Relaxed surfaces of Bi2Ti2O7 (Cc)

Miller indices refer to the conventional cell with roughly a = 12.8 Å, b = 7.4 Å, c = 14.8 Å, beta = 125.2°. A slab's termination, or an adsorbate's site, needn't be the most stable one. Unless it was free, the lattice is the bulk crystal's, which may come from another functional.

A (11-1) slab (16 Bi, 56 O and 16 Ti atoms), relaxed in r2SCAN with the first 38 atoms held:
88
Lattice="7.4138 0 0 -3.5769 12.2668 0 0 0 28.0489" pbc="T T F"
O 0.189 2.465 11.499
Ti 2.002 6.206 11.847
O 0.031 10.222 11.763
Ti -1.71 6.014 11.898
Ti 0.189 12.153 11.931
Bi 0.435 0.103 11.993
O 3.819 1.922 12.064
O 4.089 10.205 12.287
O 5.184 4.195 12.354
O 2.295 4.251 12.471
O 0.066 5.694 12.469
Bi -1.571 9.161 13.124
O -1.333 12.199 13.191
O 1.529 11.97 13.257
Bi 0.407 3.607 13.365
Ti 3.751 3.297 13.464
O 5.153 6.89 13.526
O 2.342 6.822 13.626
Bi 2.141 9.798 13.684
O 0.004 0.82 14.35
O 2.275 2.44 14.422
O 5.074 2.364 14.511
O 0.275 9.171 14.664
O 3.887 4.745 14.788
Ti 3.843 6.762 14.917
Ti 1.853 0.651 15.041
Ti 5.644 0.653 15.047
O 3.809 8.694 15.087
Bi 0.456 6.83 15.27
O 2.444 10.938 15.524
O 3.682 0.192 15.642
O 0.279 4.663 15.552
O -2.12 11.039 15.672
Bi 5.437 4.212 16.257
O 5.214 6.447 16.31
O 2.366 6.627 16.293
Bi -0.169 10.38 16.447
Ti 3.881 9.989 16.552
O -0.899 5.955 7.266
Bi -1.055 8.058 7.292
O 1.587 1.1 8.125
O 4.445 7.911 8.101
O 0.366 11.814 8.109
O 0.115 3.682 8.539
Ti -0.109 5.441 8.847
Ti -1.411 11.841 8.771
O 0.152 7.549 8.941
O 3.848 11.233 8.887
Ti 1.911 11.472 9.025
Bi 3.673 5.65 9.066
O -1.27 9.821 9.165
O 3.752 3.552 9.322
O 1.651 9.792 9.5
Bi 1.637 2.698 9.655
Bi 4.142 9.204 9.806
O 1.576 5.46 9.902
O -1.539 5.368 10.022
Ti 0.212 8.8 10.361
O 2.289 0.113 10.523
O 5.184 0.161 10.53
Bi 5.316 2.745 10.65
O 3.765 6.327 11.126
O -1.342 7.936 11.275
O 1.418 7.875 11.341
O 1.354 1.451 16.659
O 5.896 1.251 16.778
Bi 1.793 3.607 16.834
O 0.109 7.363 17.447
O -2.06 9.015 17.437
O 2.553 9.138 17.624
Ti -1.775 7.298 17.896
O 3.873 11.346 17.936
O 4.054 3.932 18.021
O 0.206 3.207 18.261
Ti 1.91 7.425 18.33
Ti 0.34 1.022 18.389
Bi 4.435 1.108 18.412
O 0.766 11.258 18.516
O 3.906 7.064 18.768
O 1.81 5.49 18.974
O -1.374 5.728 19.059
O 1.731 0.955 19.312
Bi 2.481 10.463 19.402
O 6.191 0.856 19.522
Ti 0.159 4.668 19.509
Bi 3.939 5.169 19.711
O 1.439 8.284 19.732
O 0.079 4.172 21.061

A (010) slab (24 Bi, 84 O and 24 Ti atoms), relaxed in r2SCAN with the first 52 atoms held:
132
Lattice="12.8529 0 0 -4.4265 12.0981 0 0 0 26.4942" pbc="T T F"
Bi -0.862 11.902 11.225
Bi 1.216 6.453 11.3
Ti 3.174 9.099 11.339
Ti 5.229 2.907 11.392
Ti 11.655 2.907 11.431
Bi 7.643 6.453 11.523
Ti -3.252 9.099 11.484
Bi 5.564 11.902 11.598
O 3.338 2.631 11.757
O 0.761 3.315 11.833
O 4.921 4.947 11.765
O 3.283 7.178 11.802
O 5.008 9.532 11.8
O -3.643 11.009 11.835
O 11.881 1.08 11.872
O 7.689 8.616 11.929
Bi 8.274 2.961 12.858
O 5.77 7.183 13.122
O 5.901 2.736 13.192
O 8.747 5.093 13.173
Bi -1.985 5.648 13.166
Ti 4.308 6.003 13.211
O 0.196 6.708 13.232
Ti 6.266 9.043 13.218
O 2.605 9.557 13.226
O 6.743 10.991 13.198
O 8.835 0.659 13.262
Ti 2.053 2.994 13.277
O 11.245 3.507 13.268
O 2.529 4.942 13.297
O -2.739 8.785 13.302
O 0.107 11.142 13.321
Bi 2.228 11.697 13.328
Ti -4.332 12.052 13.283
O 1.557 1.134 13.372
Bi -0.366 9.011 13.636
O 3.476 2.567 14.566
O 3.241 7.129 14.622
O 11.923 1.129 14.692
O 0.795 3.483 14.694
O 4.997 4.96 14.659
O 7.552 8.68 14.737
O 4.974 9.364 14.661
O -3.719 10.996 14.729
Bi 1.351 5.853 14.896
Bi 3.43 0.404 14.971
Ti 5.387 3.05 15.01
Ti 3.016 8.956 15.063
Ti 9.442 8.956 15.102
Bi 9.856 0.404 15.194
Ti -1.039 3.05 15.155
Bi 7.777 5.853 15.269
O 8.907 9.389 6.793
O -0.543 2.308 6.865
Bi 8.869 0.337 7.74
Bi 7.995 5.872 7.917
Ti -2.964 8.938 8.043
Ti 11.507 3.046 8.1
O -1.112 9.354 8.161
O 2.645 11.247 8.164
O 9.737 2.422 8.267
O 7.247 3.817 8.253
O -1.3 4.936 8.293
O 9.802 7.099 8.314
O 5.682 11.252 8.971
O 7.811 1.229 9.411
O 6.804 6.846 9.385
Ti 8.323 3.131 9.466
O 9.047 5.013 9.61
Ti -1.982 5.96 9.565
O 3.919 8.651 9.606
Bi 5.889 9.15 9.586
O 9.088 9.711 9.623
O 2.071 0.516 9.706
O -0.459 2.514 9.696
O 4.625 3.442 9.659
Bi 4.401 5.516 9.714
Ti -0.252 9.079 9.692
Ti 2.08 11.897 9.701
O 2.341 5.129 9.795
O 0.402 10.97 9.787
Bi -4.245 11.859 9.823
O -0.599 7.234 9.854
Bi 1.98 2.969 9.986
O 1.402 8.642 10.736
O 5.449 1.089 10.936
O 7.17 3.378 11.035
O 9.784 2.602 11.139
O -1.44 4.929 11.11
O 9.69 7.228 11.114
O -1.416 9.577 11.072
O 2.976 11.041 11.068
O 5.477 1.179 15.38
O 7.224 3.528 15.422
O -1.237 4.992 15.426
O 1.144 8.651 15.355
O 2.773 10.978 15.384
O -1.47 9.427 15.459
O 9.663 7.139 15.558
O 10.042 2.593 15.758
Bi 6.194 9.018 16.508
O 8.041 1.185 16.64
O 9.041 4.921 16.707
Bi 4.395 5.81 16.671
O 6.554 11.178 16.699
Ti 8.388 3.03 16.802
Ti -2.133 5.848 16.793
O 6.284 6.565 16.788
O 3.754 8.563 16.799
O 8.839 9.491 16.835
Bi 8.614 11.565 16.78
O -0.294 2.602 16.889
Bi 1.676 3.101 16.908
O 4.875 3.662 16.871
O 0.407 11.062 16.884
Ti 2.231 12.009 16.929
Ti -0.316 9.18 17.028
O 2.59 0.797 17.109
O -0.829 7.278 17.083
O 1.469 5.203 17.523
O 5.589 1.05 18.18
O 1.098 8.471 18.228
O -1.393 9.866 18.241
O 2.913 10.985 18.201
O 7.527 3.305 18.333
O -1.568 5.198 18.33
Ti 2.867 9.095 18.394
Ti 5.676 2.889 18.451
Bi -0.644 11.921 18.578
Bi 0.23 6.386 18.754
O 3.67 8.357 19.629
O 4.694 3.34 19.702

A (111) slab (24 Bi, 84 O and 24 Ti atoms), relaxed in r2SCAN with the first 56 atoms held:
132
Lattice="7.4138 0 0 3.6935 16.0446 0 0 0 29.1698" pbc="T T F"
O 6.011 13.74 11.598
Ti 7.373 15.153 11.659
O 2.243 0.503 11.761
Bi 1.578 6.751 11.783
Bi 5.294 7.583 11.754
O 5.092 0.451 11.932
Bi 10.737 15.478 11.899
O 7.454 5.235 12.149
O 5.009 11.388 12.149
O 3.824 6.015 12.223
O 9.612 11.267 12.158
O 3.639 2.76 12.711
Ti 3.7 10.22 12.914
O 7.317 1.359 13.025
Ti 1.865 2.111 13.014
Ti 5.488 2.114 13.009
Bi 7.726 9.986 13.187
O 5.07 8.934 13.535
O 2.222 9.06 13.666
Bi 5.699 13.117 13.674
O 7.301 14.842 13.657
O 1.295 3.596 14.019
O 5.91 3.713 14.024
O 3.945 14.422 13.97
Ti 7.386 4.996 14.097
O 8.819 6.424 14.109
O 5.93 6.368 14.225
Bi 4.042 5.266 14.278
O 2.194 1.051 14.547
O 3.666 11.29 14.531
Bi 9.411 13.075 14.522
O 4.998 1.202 14.619
O 7.545 11.919 14.642
O 7.398 8.669 15.009
Ti 1.925 7.913 15.248
Ti 7.459 15.913 15.273
O 3.701 7.268 15.353
Ti 5.637 8.073 15.367
Bi 4.129 16 15.481
O 8.799 14.763 15.955
O 7.522 4.862 16.055
O 5.937 14.956 16.093
O 5.155 9.66 16.255
O 2.376 9.538 16.397
O 3.915 4.214 16.466
Ti 3.738 10.951 16.458
Bi 5.357 2.548 16.582
Bi 1.658 3.381 16.552
O 9.715 12.346 16.56
Bi 7.102 11.276 16.698
O 5.15 12.293 16.731
O 3.819 1.033 16.948
O 8.788 7.185 16.947
O 7.603 1.813 17.021
O 5.977 7.064 16.956
O 3.698 14.602 17.51
O 8.38 15.403 7.261
O 3.573 5.941 7.837
O 7.286 6.472 7.754
O 5.607 15.407 8.044
Ti 1.723 6.362 8.32
Bi 3.953 14.05 8.307
Ti 5.411 6.307 8.354
Ti 7.309 14.449 8.373
Bi 5.368 0.939 8.601
O 5.895 13.027 8.785
O 2.096 8.01 8.93
O 7.452 2.879 8.995
O 8.614 13.191 8.953
O 3.665 2.299 9.25
O 5 7.866 9.18
Bi 7.655 9.656 9.355
O 9.641 10.546 9.446
Ti 3.644 9.333 9.523
O 5.009 10.508 9.484
O 10.667 15.768 9.533
Bi 1.746 1.279 9.605
O 5.737 5.193 9.696
O 1.411 5.42 9.833
O 7.607 15.628 9.773
O 3.668 12.91 10.188
Ti 7.379 3.926 10.425
Ti 5.559 12.126 10.43
Ti 9.247 12.388 10.52
O 7.355 11.439 10.569
Bi 3.928 3.901 10.703
O 1.39 2.978 11.216
O 7.57 8.608 11.205
O 5.858 3.076 11.261
O 3.629 8.931 11.295
O 8.855 13.877 11.577
Ti 7.448 6.16 17.619
Ti 9.384 13.945 17.793
O 7.359 13.157 17.927
Ti 5.562 13.982 17.92
Bi 3.97 5.808 18.077
O 1.539 4.792 18.3
O 6.018 4.875 18.397
O 3.665 10.607 18.39
Bi 9.421 9.075 18.681
O 7.379 10.026 18.721
O 6.01 15.591 18.75
O 5.193 2.239 18.878
Ti 3.835 0.871 19.03
O 8.878 15.403 19.003
Bi 0.451 0.891 19.164
O 2.328 2.145 19.16
O 9.602 12.83 19.234
O 7.561 6.97 19.33
Bi 5.528 8.965 19.529
O 5.058 13.181 19.563
O 3.804 4.414 19.794
O 3.457 7.386 19.835
Ti 1.823 3.859 19.865
Ti 5.767 3.902 19.9
O 7.506 3.058 20.049
Bi 7.791 11.93 20.142
Ti 3.618 11.633 20.231
O 9.544 10.536 20.533
O 5.112 10.647 20.705
O 3.938 0.763 20.847
O 4.029 15.781 21.048
Ti 7.285 6.673 21.133
O 1.638 5.028 21.239
O 6.168 5.109 21.2
Bi 8.994 15.23 21.234
O 6.037 7.932 21.336
O 7.52 13.759 21.319
O 3.41 12.8 21.635
Bi 5.115 14.089 21.571
Bi 3.113 6.514 21.715
O 8.71 7.474 21.994

A (110) slab (16 Bi, 56 O and 16 Ti atoms), relaxed in r2SCAN with the first 33 atoms held:
88
Lattice="7.4138 0 0 0.0583 12.7775 0 0 0 26.7557" pbc="T T F"
O 0.31 10.769 11.613
O 3.915 4.338 11.735
Bi 2.064 9.448 11.829
Bi 1.658 3.599 12.127
Ti 0.064 6.478 12.213
Ti 3.824 12.64 12.261
Bi 0.435 0.021 12.42
Bi 5.357 2.838 12.467
Bi 4.091 6.364 12.554
Bi 5.776 9.728 12.63
O 0.189 2.321 13.151
O 3.91 8.701 13.176
O 1.435 5.519 13.271
O 6.001 5.685 13.345
O 7.444 8.077 13.309
O 5.164 11.83 13.325
O 3.819 1.571 13.376
O 2.302 12.062 13.38
O 5.184 3.409 14.745
O 3.763 5.827 14.737
O 6.08 9.817 14.793
O 0.063 12.265 14.826
O 2.295 3.4 14.875
O 1.515 9.832 14.971
Ti 5.703 5.216 15.242
Ti 0.103 8.486 15.222
Ti 3.751 2.081 15.271
Bi 0.407 2.399 15.337
Ti 2.002 5.409 15.292
Bi 3.467 8.878 15.323
Ti 1.911 11.779 15.345
Ti 5.702 11.778 15.35
O 1.52 7.214 15.519
O 0.057 3.588 7.427
O 7.424 7.871 8.815
O 2.286 11.871 8.798
O 3.658 1.481 8.871
O 1.473 5.54 8.941
O 5.901 5.563 8.92
O 5.14 11.951 8.893
Ti 0.024 4.125 8.971
O 4.939 9.221 9.125
Bi 0.361 11.007 9.15
Bi 4.043 4.624 9.267
Ti 1.73 7.248 9.346
Ti 3.879 10.73 9.322
O 0.009 0.391 9.423
Ti 1.934 1.117 9.446
Ti 5.392 1.088 9.424
O 3.711 6.81 9.389
Ti 5.7 7.494 9.374
O 5.858 2.881 9.6
O 2.198 9.391 9.636
O 1.36 2.81 9.762
O 2.245 0.676 11.194
O 5.091 0.801 11.196
O 0.077 4.829 11.232
O 1.488 7.305 11.164
O 5.966 7.35 11.164
O 3.788 11.016 11.166
O 0.076 4.641 15.443
O 3.728 11.091 15.521
O 5.113 0.807 15.688
O 6.164 7.13 15.697
O 2.289 0.897 15.773
O 2.506 5.167 17.067
O 5.172 5.158 17.051
O 5.936 11.426 17.11
O 3.832 2.537 17.184
O 0.05 8.795 17.156
O 1.423 11.556 17.159
O 4.368 8.7 17.605
O 0.444 2.789 17.758
Bi 5.91 7.178 17.862
Bi 5.628 1.487 18.001
Ti 0.554 10.231 18.24
Bi 2.295 1.349 18.277
Bi 2.199 7.098 18.254
Ti 3.931 4.376 18.411
Bi 4.63 10.665 18.636
O 4.131 0.381 18.98
O 0.49 5.986 18.958
O 5.425 3.415 19.105
O 1.845 9.444 19.086
O 2.551 3.328 19.319
O 3.778 5.962 19.283
O 6.539 10.321 19.436
Bi 0.38 3.973 19.501

A (10-2) slab (24 Bi, 84 O and 24 Ti atoms), relaxed in r2SCAN with the first 44 atoms held:
132
Lattice="7.3418 0 0 0 21.0936 0 0 0 24.9033" pbc="T T F"
Bi 1.947 7.933 11.036
Bi 5.395 18.479 11.036
O 0.055 1.963 11.394
Ti 5.579 2.564 11.431
O 3.692 3.293 11.383
Bi 5.693 7.479 11.45
O 0.015 8.915 11.413
O 7.287 12.51 11.394
Ti 1.763 13.111 11.431
O 3.65 13.84 11.383
Bi 1.649 18.026 11.45
O 7.327 19.462 11.413
O 7.292 5.991 11.52
O 3.597 6.248 11.517
O 3.546 9.886 11.511
O 0.049 16.538 11.52
O 3.745 16.795 11.517
O 3.796 20.433 11.511
Ti 1.855 2.612 11.639
Ti 5.487 13.159 11.639
O 5.116 1.374 12.942
O 6.023 3.853 12.923
O 1.49 4.002 12.95
O 2.226 11.92 12.942
O 1.319 14.4 12.923
O 5.852 14.549 12.95
O 2.296 1.38 13.006
O 5.046 11.926 13.006
Ti 3.635 10.407 13.317
Ti 3.707 20.954 13.317
Ti 7.312 5.264 13.389
Ti 0.03 15.811 13.389
Bi 3.282 5.413 13.534
Bi 0.081 10.094 13.531
Bi 4.06 15.96 13.534
Bi 7.261 20.641 13.531
O 5.895 6.575 13.71
O 1.447 17.122 13.71
O 5.083 9.244 13.777
O 2.189 9.299 13.83
O 2.259 19.791 13.777
O 5.153 19.846 13.83
O 1.414 6.506 13.867
O 5.928 17.053 13.867
Bi 1.289 3.059 7
Bi 6.053 13.606 7
O 3.711 7.602 7.419
O 0.025 8.115 7.402
O 3.631 18.149 7.419
O 7.317 18.662 7.402
O 3.804 0.458 7.835
O 0.222 4.619 7.81
O 3.538 11.005 7.835
O 7.12 15.166 7.81
Bi 4.984 2.139 7.888
Ti 1.875 7.864 7.948
Bi 2.358 12.686 7.888
Ti 5.467 18.411 7.948
O 0.167 1.61 7.987
O 3.14 3.324 7.968
Ti 5.552 7.872 8.026
O 7.175 12.156 7.987
O 4.202 13.871 7.968
Ti 1.789 18.419 8.026
O 1.582 6.594 9.195
O 5.893 6.571 9.205
O 2.173 9.149 9.186
O 5.217 9.243 9.162
O 1.449 17.117 9.205
O 5.759 17.141 9.195
O 5.169 19.695 9.186
O 2.125 19.789 9.162
Ti 7.33 5.034 9.634
Ti 0.012 15.581 9.634
Ti 3.767 10.538 9.675
Ti 3.575 21.085 9.675
Bi 0.28 0.384 9.765
Bi 3.514 4.8 9.821
Bi 7.062 10.93 9.765
Bi 3.828 15.346 9.821
O 5.116 1.333 9.907
O 2.225 11.88 9.907
O 5.904 3.909 9.966
O 1.437 14.456 9.966
O 2.255 1.196 10.13
O 5.087 11.743 10.13
O 1.443 4.062 10.179
O 5.898 14.609 10.179
Bi 5.497 2.543 14.823
Bi 1.845 13.089 14.823
O 3.83 0.871 15.129
O 7.21 4.422 15.143
O 7.28 8.623 15.122
O 3.512 11.418 15.129
O 0.132 14.969 15.143
O 0.061 19.17 15.122
O 3.559 7.098 15.156
O 3.783 17.644 15.156
Ti 5.353 7.957 15.308
Ti 1.988 18.503 15.308
O 7.099 0.959 15.409
Ti 1.747 7.768 15.444
O 0.243 11.505 15.409
Ti 5.594 18.315 15.444
O 3.754 3.99 15.65
O 3.588 14.537 15.65
Bi 1.876 2.621 15.809
Bi 5.465 13.168 15.809
O 5.808 6.535 16.473
O 4.821 9.14 16.545
O 1.534 17.082 16.473
O 2.521 19.687 16.545
O 2.172 9.185 16.61
O 5.17 19.731 16.61
O 1.153 6.641 16.688
O 6.189 17.188 16.688
Ti 3.657 0.124 16.792
Ti 0.01 5.107 16.848
Ti 3.684 10.671 16.792
Ti 7.332 15.654 16.848
Bi 0.52 10.387 17.223
Bi 6.822 20.934 17.223
O 2.278 1.203 17.321
O 1.355 3.987 17.339
Bi 4.191 5.382 17.257
O 5.064 11.75 17.321
O 5.986 14.534 17.339
Bi 3.151 15.929 17.257
O 5.116 0.976 17.617
O 2.226 11.522 17.617
O 5.923 4.333 17.753
O 1.419 14.88 17.753
